Relaxed structures from a DFT study of atomic N adsorbed on Ru(0001)

They can include metastable forms and reference structures, such as a clean host or a free molecule. Learned potentials proposed many of the starting structures, and made any amorphous part.

A slab (NRu64), relaxed in rev-vdW-DF2 with the first 32 atoms held:
65
Lattice="10.8425 0 0 -5.4212 9.3898 0 0 0 20" pbc="T T F"
Ru 0 1.565 6
Ru 2.711 1.565 6
Ru 5.421 1.565 6
Ru 8.132 1.565 6
Ru -1.355 3.912 6
Ru 1.355 3.912 6
Ru 4.066 3.912 6
Ru 6.777 3.912 6
Ru -2.711 6.26 6
Ru 0 6.26 6
Ru 2.711 6.26 6
Ru 5.421 6.26 6
Ru -4.066 8.607 6
Ru -1.355 8.607 6
Ru 1.355 8.607 6
Ru 4.066 8.607 6
Ru 1.355 0.783 8.138
Ru 4.066 0.783 8.138
Ru 6.777 0.783 8.138
Ru 9.487 0.783 8.138
Ru 0 3.13 8.138
Ru 2.711 3.13 8.138
Ru 5.421 3.13 8.138
Ru 8.132 3.13 8.138
Ru -1.355 5.477 8.138
Ru 1.355 5.477 8.138
Ru 4.066 5.477 8.138
Ru 6.777 5.477 8.138
Ru -2.711 7.825 8.138
Ru 0 7.825 8.138
Ru 2.711 7.825 8.138
Ru 5.421 7.825 8.138
Ru 4.072 8.604 10.228
Ru -0.003 1.561 10.281
Ru 2.725 1.565 10.27
Ru 5.417 1.568 10.27
Ru 8.145 1.56 10.283
Ru -1.351 3.911 10.27
Ru 1.36 3.909 10.268
Ru 4.073 3.901 10.27
Ru 6.784 3.907 10.269
Ru -2.705 6.256 10.27
Ru 0.004 6.257 10.27
Ru 2.712 6.265 10.281
Ru 5.424 6.264 10.285
Ru -4.068 8.603 10.285
Ru -1.347 8.604 10.269
Ru 1.366 8.598 10.283
Ru 1.415 0.818 12.328
Ru 4.065 0.769 12.331
Ru 6.722 0.814 12.325
Ru 0 3.123 12.336
Ru 2.707 3.132 12.329
Ru 5.432 3.137 12.331
Ru 8.138 3.12 12.338
Ru 4.065 5.409 12.328
Ru -1.353 5.476 12.332
Ru 1.361 5.481 12.336
Ru 6.77 5.481 12.336
Ru -2.717 7.829 12.336
Ru 0.011 7.825 12.338
Ru 9.489 0.87 12.402
Ru 2.636 7.78 12.402
Ru 5.498 7.781 12.4
N 4.068 8.606 13.377

A slab (NRu64), relaxed in rev-vdW-DF2 with the first 32 atoms held:
65
Lattice="10.8425 0 0 -5.4212 9.3898 0 0 0 20" pbc="T T F"
Ru 0 1.565 6
Ru 2.711 1.565 6
Ru 5.421 1.565 6
Ru 8.132 1.565 6
Ru -1.355 3.912 6
Ru 1.355 3.912 6
Ru 4.066 3.912 6
Ru 6.777 3.912 6
Ru -2.711 6.26 6
Ru 0 6.26 6
Ru 2.711 6.26 6
Ru 5.421 6.26 6
Ru -4.066 8.607 6
Ru -1.355 8.607 6
Ru 1.355 8.607 6
Ru 4.066 8.607 6
Ru 1.355 0.783 8.138
Ru 4.066 0.783 8.138
Ru 6.777 0.783 8.138
Ru 9.487 0.783 8.138
Ru 0 3.13 8.138
Ru 2.711 3.13 8.138
Ru 5.421 3.13 8.138
Ru 8.132 3.13 8.138
Ru -1.355 5.477 8.138
Ru 1.355 5.477 8.138
Ru 4.066 5.477 8.138
Ru 6.777 5.477 8.138
Ru -2.711 7.825 8.138
Ru 0 7.825 8.138
Ru 2.711 7.825 8.138
Ru 5.421 7.825 8.138
Ru 0.006 1.561 10.272
Ru 2.712 1.564 10.252
Ru 5.428 1.559 10.269
Ru 8.142 1.567 10.252
Ru -1.353 3.911 10.27
Ru 1.362 3.909 10.272
Ru 4.067 3.907 10.269
Ru 6.785 3.906 10.265
Ru -2.701 6.256 10.265
Ru 0.003 6.251 10.252
Ru 2.712 6.254 10.267
Ru 5.428 6.256 10.266
Ru -4.06 8.609 10.269
Ru -1.347 8.604 10.269
Ru 1.355 8.608 10.268
Ru 4.071 8.609 10.267
Ru 1.373 0.777 12.327
Ru 9.472 0.776 12.325
Ru 0 3.13 12.328
Ru 2.724 3.118 12.327
Ru 8.123 3.118 12.327
Ru 5.425 3.19 12.336
Ru -1.349 5.491 12.327
Ru 1.353 5.493 12.325
Ru 4.064 5.476 12.327
Ru 6.778 5.477 12.325
Ru -2.761 7.791 12.336
Ru 2.761 7.795 12.331
Ru 5.421 7.827 12.327
Ru 3.989 0.827 12.439
Ru 6.857 0.83 12.444
Ru 0 7.732 12.444
N 0.006 9.387 13.412
